Relaxed structures: F-43m InSb(110) on Pbam PbZrO3(100)

3 cells of InSb(110) on 1 of PbZrO3(100), with [1-1-2] along [001]; the film is strained by +4.4% and +2.5% in the plane and −2.2% along its normal. The learned potential PET-MAD placed the film on the substrate, for up to three pairs of terminations. DFT then relaxed up to 6 Å on each side of the interface, with the rest of the substrate held and the rest of the film rigid, and the same atoms of each slab alone.

The interface (30 In, 84 O, 28 Pb, 30 Sb and 28 Zr atoms), relaxed in r2SCAN+rVV10:
200
Lattice="8.193 0 0 0 11.8044 0 0 0 57.6" pbc="T T F"
O 0.007 1.377 6.926
O 4.104 1.502 6.981
Zr 2.041 1.475 7.519
Zr 6.163 1.473 7.519
Pb 8.182 10.057 7.603
Pb 4.089 4.586 7.793
O 2.058 3.02 8.63
O 6.141 3.011 8.639
O 6.246 11.742 8.715
O 1.964 11.758 8.731
O 2.587 5.87 8.922
O 5.597 5.867 8.922
O 1.409 8.964 8.905
O 6.775 8.955 8.906
Pb 8.192 7.52 10.005
Pb 4.096 7.162 10.069
O 4.095 3.99 10.268
Zr 1.996 4.463 10.307
Zr 6.194 4.461 10.306
O 8.192 4.584 10.264
Zr 2.071 10.354 10.279
Zr 6.12 10.352 10.28
O 4.096 9.983 10.399
Pb 8.191 1.55 10.547
Pb 4.093 1.709 10.617
O 0 10.818 10.691
O 1.896 2.721 11.536
O 6.296 2.724 11.54
O 2.292 5.879 11.791
O 5.897 5.881 11.79
O 1.703 8.872 11.807
O 6.491 8.872 11.806
O 5.786 11.702 11.848
O 2.407 11.7 11.853
O 0 1.11 12.927
Pb 4.096 10.354 12.94
Pb 0 10.284 12.983
O 4.096 1.858 13.07
Zr 2.051 7.371 13.172
Zr 6.142 7.371 13.172
Zr 2.051 1.469 13.272
Zr 6.142 1.469 13.272
O 4.096 7.76 13.373
Pb 0 4.382 13.46
Pb 4.096 4.452 13.503
O 0 7.013 13.516
O 1.786 3.086 14.51
O 6.407 3.086 14.51
O 2.232 0 14.692
O 5.961 0 14.692
O 2.439 5.902 14.692
O 5.754 5.902 14.692
O 1.786 8.718 14.873
O 6.407 8.718 14.873
O 0 4.792 15.868
Pb 0 7.422 15.923
Pb 4.096 7.352 15.88
O 4.096 4.045 16.01
Zr 2.051 10.335 16.112
Zr 6.142 10.335 16.112
Zr 2.051 4.433 16.212
Zr 6.142 4.433 16.212
O 4.096 9.947 16.314
Pb 0 1.52 16.401
Pb 4.096 1.45 16.443
O 0 10.694 16.456
O 1.786 2.816 17.45
O 6.407 2.816 17.45
O 2.439 0 17.632
O 5.754 0 17.632
O 2.232 5.902 17.632
O 5.961 5.902 17.632
O 1.786 8.989 17.814
O 6.407 8.989 17.814
O 0 1.11 18.808
Pb 4.096 10.354 18.821
Pb 0 10.284 18.863
O 4.096 1.858 18.951
Zr 2.051 7.371 19.052
Zr 6.142 7.371 19.052
Zr 2.051 1.469 19.152
Zr 6.142 1.469 19.152
Pb 0 4.382 19.341
O 4.096 7.76 19.254
Pb 4.096 4.452 19.384
O 0 7.013 19.396
O 1.786 3.086 20.391
O 6.407 3.086 20.391
O 2.232 0 20.572
O 5.961 0 20.572
O 2.439 5.902 20.572
O 5.754 5.902 20.572
O 1.786 8.718 20.754
O 6.407 8.718 20.754
O 0 4.792 21.748
Pb 0 7.422 21.804
Pb 4.096 7.352 21.761
O 4.096 4.045 21.891
Zr 2.051 10.335 21.992
Zr 6.142 10.335 21.992
Zr 2.051 4.433 22.092
Zr 6.142 4.433 22.092
Pb 4.077 1.339 22.235
O 4.096 9.947 22.194
Pb 0.01 1.447 22.344
O 0.003 10.607 22.346
O 2.36 0.143 23.371
O 5.801 0.127 23.378
O 1.646 2.981 23.528
O 6.533 2.954 23.479
O 2.344 5.945 23.469
O 5.849 5.926 23.48
O 6.262 9.077 23.728
O 1.955 9.104 23.78
O 8.18 0.961 24.605
Pb 4.092 10.095 24.642
Pb 0.014 10.248 24.733
O 4.073 1.814 24.866
O 0.018 7.187 24.932
Zr 2.056 1.455 25.014
Zr 6.088 1.471 24.964
Zr 2.008 7.333 24.982
Zr 6.214 7.345 24.96
Pb 4.163 4.638 25.137
O 4.107 7.839 25.121
Pb 0.035 4.241 25.218
O 6.701 2.89 26.315
O 2.619 5.889 26.329
O 5.618 5.945 26.342
O 1.337 2.738 26.442
O 2.036 11.689 26.382
O 6.259 0.087 26.529
O 6.319 8.803 26.569
O 1.986 8.69 26.731
Pb 4.068 7.151 27.479
Pb 7.975 1.819 27.743
Zr 2.145 10.328 27.723
Zr 6.153 10.319 27.675
O 4.169 10.146 28.083
O 8.137 10.603 28.421
Sb 5.336 3.777 29.906
Sb 8.11 7.595 29.951
Sb 2.516 0.016 30.402
In 0.057 10.403 30.587
In 5.593 6.527 30.689
In 2.858 2.778 30.81
In 6.494 2.845 32.37
In 1.052 6.811 32.409
Sb 6.555 11.74 32.441
Sb 0.988 3.935 32.53
Sb 3.781 7.797 32.456
In 3.923 10.688 32.524
In 2.492 2.84 34.717
Sb 5.184 3.865 34.717
In 5.223 6.774 34.717
Sb 7.915 7.8 34.717
In 7.954 10.709 34.717
Sb 2.453 11.735 34.717
In 6.588 2.84 36.974
Sb 1.087 3.865 36.973
In 1.127 6.774 36.974
Sb 3.818 7.8 36.973
In 3.858 10.709 36.974
Sb 6.55 11.735 36.973
In 2.492 2.84 39.23
Sb 5.184 3.865 39.23
In 5.223 6.774 39.23
Sb 7.915 7.8 39.23
In 7.954 10.709 39.23
Sb 2.453 11.735 39.23
In 6.588 2.84 41.487
Sb 1.087 3.865 41.486
In 1.127 6.774 41.487
Sb 3.818 7.8 41.486
In 3.858 10.709 41.487
Sb 6.55 11.735 41.486
In 2.492 2.84 43.743
Sb 5.184 3.865 43.743
In 5.223 6.774 43.743
Sb 7.915 7.8 43.743
In 7.954 10.709 43.743
Sb 2.453 11.735 43.743
In 6.588 2.84 46
Sb 1.087 3.865 45.999
In 1.127 6.774 46
Sb 3.818 7.8 45.999
In 3.858 10.709 46
Sb 6.55 11.735 45.999
Sb 5.142 3.894 48.237
Sb 7.873 7.829 48.237
Sb 2.411 11.764 48.237
In 2.461 2.858 48.299
In 5.192 6.793 48.299
In 7.923 10.727 48.299
In 6.958 2.551 49.915
In 1.496 6.486 49.915
In 4.227 10.421 49.915
Sb 1.218 3.762 50.709
Sb 3.949 7.696 50.709
Sb 6.68 11.631 50.709

The strained slab of F-43m InSb(110) alone (30 In and 30 Sb atoms), relaxed in r2SCAN+rVV10:
60
Lattice="8.193 0 0 0 11.8044 0 0 0 34.56" pbc="T T F"
Sb 5.326 3.808 6.919
Sb 8.057 7.743 6.919
Sb 2.596 11.678 6.918
In 2.873 2.601 7.72
In 5.604 6.536 7.721
In 0.142 10.471 7.72
In 6.55 2.908 9.328
In 1.088 6.843 9.329
In 3.819 10.778 9.328
Sb 6.51 0.005 9.402
Sb 1.048 3.94 9.402
Sb 3.779 7.875 9.402
In 2.498 2.888 11.639
Sb 5.19 3.914 11.639
In 5.229 6.823 11.639
Sb 7.921 7.848 11.639
In 7.96 10.758 11.639
Sb 2.459 11.783 11.639
In 6.594 2.888 13.896
Sb 1.093 3.914 13.896
In 1.132 6.823 13.896
Sb 3.824 7.848 13.896
In 3.863 10.758 13.896
Sb 6.555 11.783 13.896
In 2.498 2.888 16.152
Sb 5.19 3.914 16.152
In 5.229 6.823 16.152
Sb 7.921 7.848 16.152
In 7.96 10.758 16.152
Sb 2.459 11.783 16.152
In 6.594 2.888 18.409
Sb 1.093 3.914 18.409
In 1.132 6.823 18.409
Sb 3.824 7.848 18.409
In 3.863 10.758 18.409
Sb 6.555 11.783 18.409
In 2.498 2.888 20.666
Sb 5.19 3.914 20.665
In 5.229 6.823 20.666
Sb 7.921 7.848 20.665
In 7.96 10.758 20.666
Sb 2.459 11.783 20.665
In 6.594 2.888 22.922
Sb 1.093 3.914 22.922
In 1.132 6.823 22.922
Sb 3.824 7.848 22.922
In 3.863 10.758 22.922
Sb 6.555 11.783 22.922
Sb 2.416 0.008 25.159
In 2.466 2.907 25.221
Sb 5.147 3.943 25.159
In 5.197 6.841 25.221
Sb 7.878 7.878 25.159
In 7.928 10.776 25.221
In 6.964 2.6 26.837
In 1.502 6.535 26.837
In 4.233 10.469 26.837
Sb 1.224 3.81 27.632
Sb 3.955 7.745 27.632
Sb 6.686 11.68 27.632

The interface (30 In, 84 O, 28 Pb, 30 Sb and 28 Zr atoms), relaxed in r2SCAN+rVV10:
200
Lattice="8.193 0 0 0 11.8044 0 0 0 57.6" pbc="T T F"
O 0.011 1.425 6.773
O 4.096 1.377 6.837
Zr 2.069 1.296 7.388
Zr 6.126 1.264 7.377
Pb 8.155 4.048 7.531
Pb 4.178 4.566 7.592
Pb 8.129 7.485 8.237
O 6.296 2.93 8.355
O 1.898 2.95 8.4
O 2.515 5.718 8.575
O 5.842 5.673 8.553
O 2.061 11.709 8.664
O 6.102 11.785 8.751
O 6.601 8.797 8.857
O 1.728 8.575 9.083
Pb 3.655 7.378 9.724
O 0.02 4.567 9.751
O 4.118 3.993 9.971
Zr 6.157 10.19 10.137
Zr 2.071 4.438 10.197
Zr 6.132 4.52 10.225
Zr 1.995 10.26 10.158
O 4.073 9.98 10.311
Pb 4.146 1.39 10.514
Pb 8.167 1.464 10.473
O 8.188 10.736 10.583
O 6.383 2.796 11.418
O 1.809 2.853 11.469
O 2.296 5.982 11.511
O 2.432 0.032 11.627
O 5.747 0.02 11.643
O 5.976 5.851 11.684
O 1.865 9.049 11.919
O 6.354 9.026 11.885
O 0 1.11 12.81
Pb 4.096 10.354 12.823
Pb 0 10.284 12.866
O 4.096 1.858 12.953
Zr 2.051 7.371 13.055
Zr 6.142 7.371 13.055
Zr 2.051 1.469 13.155
Zr 6.142 1.469 13.155
Pb 0 4.382 13.343
O 4.096 7.76 13.256
Pb 4.096 4.452 13.386
O 0 7.013 13.399
O 1.786 3.086 14.393
O 6.407 3.086 14.393
O 2.232 0 14.575
O 5.961 0 14.575
O 2.439 5.902 14.575
O 5.754 5.902 14.575
O 1.786 8.718 14.757
O 6.407 8.718 14.757
O 0 4.792 15.751
Pb 0 7.422 15.806
Pb 4.096 7.352 15.763
O 4.096 4.045 15.893
Zr 2.051 10.335 15.995
Zr 6.142 10.335 15.995
Zr 2.051 4.433 16.095
Zr 6.142 4.433 16.095
O 4.096 9.947 16.197
Pb 0 1.52 16.284
Pb 4.096 1.45 16.326
O 0 10.694 16.339
O 1.786 2.816 17.333
O 6.407 2.816 17.333
O 2.439 0 17.515
O 5.754 0 17.515
O 2.232 5.902 17.515
O 5.961 5.902 17.515
O 1.786 8.989 17.697
O 6.407 8.989 17.697
O 0 1.11 18.691
Pb 0 10.284 18.746
Pb 4.096 10.354 18.704
O 4.096 1.858 18.834
Zr 2.051 7.371 18.935
Zr 6.142 7.371 18.935
Zr 2.051 1.469 19.035
Zr 6.142 1.469 19.035
O 4.096 7.76 19.137
Pb 0 4.382 19.224
Pb 4.096 4.452 19.267
O 0 7.013 19.279
O 1.786 3.086 20.274
O 6.407 3.086 20.274
O 2.232 0 20.455
O 5.961 0 20.455
O 2.439 5.902 20.455
O 5.754 5.902 20.455
O 1.786 8.718 20.637
O 6.407 8.718 20.637
O 0 4.792 21.631
Pb 4.096 7.352 21.644
Pb 0 7.422 21.687
O 4.096 4.045 21.774
Zr 2.051 10.335 21.875
Zr 6.142 10.335 21.875
Zr 2.051 4.433 21.975
Zr 6.142 4.433 21.975
Pb 4.087 1.399 22.145
O 4.096 9.947 22.077
Pb 0.032 1.518 22.185
O 8.19 10.585 22.263
O 2.458 0.089 23.294
O 5.723 0.082 23.286
O 1.658 2.905 23.296
O 6.535 2.868 23.251
O 2.23 5.982 23.322
O 5.988 6.01 23.309
O 1.907 9.078 23.688
O 6.253 9.055 23.673
O 0.009 1.013 24.499
Pb 4.083 10.335 24.51
Pb 0.005 10.269 24.637
Zr 2.075 7.307 24.747
O 4.123 1.948 24.794
Zr 6.108 7.316 24.803
Zr 2.074 1.533 24.938
Zr 6.178 1.46 24.858
O 8.188 7.273 25.08
Pb 0.075 4.144 25.244
O 4.056 7.889 25.168
O 6.016 11.633 26.136
O 1.589 2.917 26.214
O 6.499 2.98 26.161
O 2.14 11.667 26.219
O 5.591 5.952 26.326
Pb 4.49 3.928 26.452
O 2.28 6.211 26.49
O 6.378 8.668 26.714
O 1.594 8.822 27.001
Pb 0.21 7.032 27.386
Pb 4.071 7.286 27.404
Zr 6.081 10.368 27.572
Zr 2.076 10.547 27.741
O 4.075 10.223 28.062
O 7.933 10.831 28.441
Sb 4.988 4.242 30.08
Sb 2.293 0.428 30.355
Sb 7.624 8.191 30.41
In 7.949 11.025 30.579
In 2.49 3.188 30.852
In 5.142 6.971 30.878
In 6.141 3.266 32.537
Sb 6.231 0.383 32.553
Sb 0.652 4.321 32.639
In 0.746 7.188 32.65
Sb 3.396 8.286 32.635
In 3.556 11.189 32.627
Sb 2.101 0.39 34.863
In 2.14 3.3 34.863
Sb 4.832 4.325 34.863
In 4.871 7.234 34.863
Sb 7.563 8.26 34.863
In 7.602 11.169 34.863
Sb 6.198 0.39 37.119
In 6.237 3.3 37.12
Sb 0.736 4.325 37.119
In 0.775 7.234 37.12
Sb 3.467 8.26 37.119
In 3.506 11.169 37.12
Sb 2.101 0.39 39.376
In 2.14 3.3 39.376
Sb 4.832 4.325 39.376
In 4.871 7.234 39.376
Sb 7.563 8.26 39.376
In 7.602 11.169 39.376
Sb 6.198 0.39 41.632
In 6.237 3.3 41.633
Sb 0.736 4.325 41.632
In 0.775 7.234 41.633
Sb 3.467 8.26 41.632
In 3.506 11.169 41.633
Sb 2.101 0.39 43.889
In 2.14 3.3 43.889
Sb 4.832 4.325 43.889
In 4.871 7.234 43.889
Sb 7.563 8.26 43.889
In 7.602 11.169 43.889
Sb 6.198 0.39 46.145
In 6.237 3.3 46.146
Sb 0.736 4.325 46.145
In 0.775 7.234 46.146
Sb 3.467 8.26 46.145
In 3.506 11.169 46.146
Sb 2.059 0.419 48.383
In 2.109 3.318 48.445
Sb 4.79 4.354 48.383
In 4.84 7.253 48.445
Sb 7.521 8.289 48.383
In 7.571 11.188 48.445
In 6.606 3.011 50.061
In 1.145 6.946 50.061
In 3.876 10.881 50.061
Sb 6.328 0.287 50.855
Sb 0.866 4.221 50.855
Sb 3.597 8.156 50.855
